Relaxed structures: F-43m InP(110) on Cmcm DyCl3(010)

4 cells of InP(110) on 3 of DyCl3(010), with [1-10] along [001]; the film is strained by +1.7% and −3.8% in the plane and +1.4% along its normal. The learned potential PET-MAD placed the film on the substrate, for up to three pairs of terminations. DFT then relaxed up to 6 Å on each side of the interface, with the rest of the substrate held and the rest of the film rigid, and the same atoms of each slab alone.

The interface (72 Cl, 24 Dy, 44 In and 44 P atoms), relaxed in r2SCAN+rVV10:
184
Lattice="0 8.4633 0 -11.3307 0 0 0 0 60.48" pbc="T T F"
Cl -9.442 2.116 7.29
Cl -5.665 2.116 7.29
Cl -1.889 2.116 7.29
Cl -7.554 4.809 8.023
Cl -3.777 4.809 8.023
Cl 0 4.809 8.023
Cl -7.553 7.885 8.022
Cl -3.776 7.885 8.022
Cl 0 7.885 8.022
Dy -7.554 2.116 9.136
Dy -3.777 2.116 9.136
Dy 0 2.116 9.136
Dy -9.444 6.348 9.355
Dy -5.667 6.348 9.355
Dy -1.89 6.348 9.355
Cl -9.442 0.564 10.445
Cl -5.665 0.564 10.445
Cl -1.888 0.564 10.445
Cl -9.442 3.667 10.446
Cl -5.665 3.667 10.446
Cl -1.888 3.667 10.446
Cl -7.554 6.349 11.201
Cl -3.777 6.349 11.201
Cl 0 6.349 11.201
Cl -7.554 2.116 13.21
Cl -3.777 2.116 13.21
Cl 0 2.116 13.21
Cl -9.442 4.795 13.938
Cl -5.665 4.795 13.938
Cl -1.889 4.795 13.938
Cl -9.442 7.9 13.938
Cl -5.665 7.9 13.938
Cl -1.889 7.9 13.938
Dy -9.442 2.116 15.065
Dy -5.665 2.116 15.065
Dy -1.889 2.116 15.065
Dy -7.554 6.348 15.226
Dy -3.777 6.348 15.226
Dy 0 6.348 15.226
Cl -7.554 0.564 16.353
Cl -3.777 0.564 16.353
Cl 0 0.564 16.353
Cl -7.554 3.668 16.353
Cl -3.777 3.668 16.353
Cl 0 3.668 16.353
Cl -9.442 6.348 17.082
Cl -5.665 6.348 17.082
Cl -1.889 6.348 17.082
Cl -9.442 2.116 19.109
Cl -5.665 2.116 19.109
Cl -1.889 2.116 19.109
Cl -7.554 4.795 19.837
Cl -3.777 4.795 19.837
Cl 0 4.795 19.837
Cl -7.554 7.9 19.837
Cl -3.777 7.9 19.837
Cl 0 7.9 19.837
Dy -7.554 2.116 20.964
Dy -3.777 2.116 20.964
Dy 0 2.116 20.964
Dy -9.442 6.348 21.126
Dy -5.665 6.348 21.126
Dy -1.889 6.348 21.126
Cl -9.442 0.564 22.253
Cl -5.665 0.564 22.253
Cl -1.889 0.564 22.253
Cl -9.442 3.668 22.253
Cl -5.665 3.668 22.253
Cl -1.889 3.668 22.253
Cl -7.554 6.348 22.981
Cl -3.777 6.348 22.981
Cl 0 6.348 22.981
Cl -7.568 2.107 24.965
Cl -3.776 2.106 24.977
Cl -0.015 2.106 24.992
Cl -9.446 4.784 25.73
Cl -5.681 4.791 25.734
Cl -1.9 4.778 25.727
Cl -9.446 7.893 25.731
Cl -5.682 7.886 25.735
Cl -1.9 7.898 25.727
Dy -9.45 2.106 26.835
Dy -5.674 2.106 26.814
Dy -1.903 2.106 26.857
Dy -3.786 6.338 27.016
Dy -0.005 6.337 27.003
Dy -7.572 6.338 27.053
Cl -7.556 0.566 28.126
Cl -3.801 0.563 28.147
Cl -7.556 3.646 28.125
Cl -3.801 3.648 28.146
Cl -0.005 0.564 28.159
Cl -0.005 3.647 28.158
Cl -1.89 6.336 28.822
Cl -9.475 6.337 28.88
Cl -5.665 6.337 28.907
P -7.794 4.199 31.645
P -2.101 4.193 31.645
P -7.794 8.448 31.646
P -2.101 8.455 31.646
In -6.569 6.323 32.232
In -6.573 2.092 32.285
In -0.883 2.092 32.301
In -0.898 6.324 32.265
In -8.982 4.21 33.912
In -3.322 4.205 33.898
In -8.982 8.435 33.913
In -3.321 8.441 33.899
P -10.394 2.091 34.027
P -4.744 2.091 34.009
P -10.408 6.323 34.005
P -4.746 6.323 33.979
In -6.18 2.092 36.123
In -0.519 2.091 36.126
P -7.595 4.212 36.076
P -1.94 4.209 36.07
In -6.167 6.324 36.11
In -0.514 6.323 36.12
P -7.595 8.435 36.076
P -1.939 8.437 36.071
P -10.407 2.093 38.207
P -4.741 2.093 38.207
In -8.993 4.208 38.207
In -3.328 4.208 38.207
P -10.407 6.324 38.207
P -4.741 6.324 38.207
In -8.993 8.44 38.207
In -3.328 8.44 38.207
In -6.16 2.092 40.318
In -0.495 2.092 40.318
P -7.574 4.208 40.318
P -1.909 4.208 40.318
In -6.16 6.324 40.318
In -0.495 6.324 40.318
P -7.574 8.44 40.318
P -1.909 8.44 40.318
P -10.407 2.093 42.429
P -4.741 2.093 42.429
In -8.993 4.208 42.429
In -3.328 4.208 42.429
P -10.407 6.324 42.429
P -4.741 6.324 42.429
In -8.993 8.44 42.429
In -3.328 8.44 42.429
In -6.16 2.092 44.54
In -0.495 2.092 44.54
P -7.574 4.208 44.54
P -1.909 4.208 44.54
In -6.16 6.324 44.54
In -0.495 6.324 44.54
P -7.574 8.44 44.54
P -1.909 8.44 44.54
P -10.407 2.093 46.651
P -4.741 2.093 46.651
In -8.993 4.208 46.651
In -3.328 4.208 46.651
P -10.407 6.324 46.651
P -4.741 6.324 46.651
In -8.993 8.44 46.651
In -3.328 8.44 46.651
In -6.181 2.096 48.729
In -0.516 2.096 48.729
In -6.181 6.327 48.729
In -0.516 6.327 48.729
P -7.603 4.211 48.784
P -1.938 4.211 48.784
P -7.603 8.443 48.784
P -1.938 8.443 48.784
P -10.415 2.096 50.848
P -4.749 2.096 50.848
P -10.415 6.327 50.848
P -4.749 6.327 50.848
In -9.003 4.212 50.944
In -3.338 4.212 50.944
In -9.003 8.444 50.944
In -3.338 8.444 50.944
In -6.575 2.1 52.571
In -0.909 2.1 52.571
In -6.575 6.332 52.571
In -0.909 6.332 52.571
P -7.78 4.214 53.209
P -2.115 4.214 53.209
P -7.78 8.446 53.209
P -2.115 8.446 53.209

The strained slab of F-43m InP(110) alone (44 In and 44 P atoms), relaxed in r2SCAN+rVV10:
88
Lattice="0 8.4633 0 -11.3307 0 0 0 0 34.56" pbc="T T F"
P -7.787 4.205 6.484
P -2.122 4.205 6.484
P -7.787 8.437 6.484
P -2.122 8.436 6.484
In -6.582 2.09 7.133
In -0.917 2.089 7.133
In -6.582 6.321 7.133
In -0.917 6.321 7.133
In -8.997 4.204 8.747
In -3.332 4.204 8.747
In -8.997 8.435 8.747
In -3.332 8.436 8.747
P -10.418 2.088 8.861
P -4.752 2.088 8.861
P -10.418 6.319 8.861
P -4.752 6.32 8.861
P -7.611 4.203 10.92
P -1.945 4.203 10.92
P -7.611 8.435 10.92
P -1.945 8.435 10.92
In -6.188 2.088 10.975
In -0.522 2.087 10.975
In -6.188 6.319 10.975
In -0.522 6.319 10.975
P -10.413 2.086 13.057
P -4.747 2.086 13.057
In -8.999 4.201 13.058
In -3.334 4.201 13.058
P -10.413 6.318 13.057
P -4.747 6.318 13.057
In -8.999 8.433 13.058
In -3.334 8.433 13.058
In -6.167 2.085 15.169
In -0.501 2.085 15.169
P -7.58 4.202 15.169
P -1.915 4.202 15.169
In -6.167 6.317 15.169
In -0.501 6.317 15.169
P -7.58 8.433 15.169
P -1.915 8.433 15.169
P -10.413 2.086 17.28
P -4.747 2.086 17.28
In -8.999 4.201 17.28
In -3.334 4.201 17.28
P -10.413 6.318 17.28
P -4.747 6.318 17.28
In -8.999 8.433 17.28
In -3.334 8.433 17.28
In -6.167 2.085 19.391
In -0.501 2.085 19.391
P -7.58 4.202 19.391
P -1.915 4.202 19.391
In -6.167 6.317 19.391
In -0.501 6.317 19.391
P -7.58 8.433 19.391
P -1.915 8.433 19.391
P -10.413 2.086 21.502
P -4.747 2.086 21.502
In -8.999 4.201 21.502
In -3.334 4.201 21.502
P -10.413 6.318 21.502
P -4.747 6.318 21.502
In -8.999 8.433 21.502
In -3.334 8.433 21.502
In -6.187 2.089 23.579
In -0.522 2.089 23.579
P -7.609 4.204 23.634
P -1.944 4.204 23.634
In -6.187 6.321 23.579
In -0.522 6.321 23.579
P -7.609 8.436 23.634
P -1.944 8.436 23.634
P -10.421 2.089 25.699
P -4.755 2.089 25.699
P -10.421 6.321 25.699
P -4.755 6.321 25.699
In -9.009 4.205 25.794
In -3.344 4.205 25.794
In -9.009 8.437 25.794
In -3.344 8.437 25.794
In -6.581 2.094 27.421
In -0.915 2.094 27.421
In -6.581 6.325 27.421
In -0.915 6.325 27.421
P -7.786 4.207 28.06
P -2.121 4.207 28.06
P -7.786 8.439 28.06
P -2.121 8.439 28.06
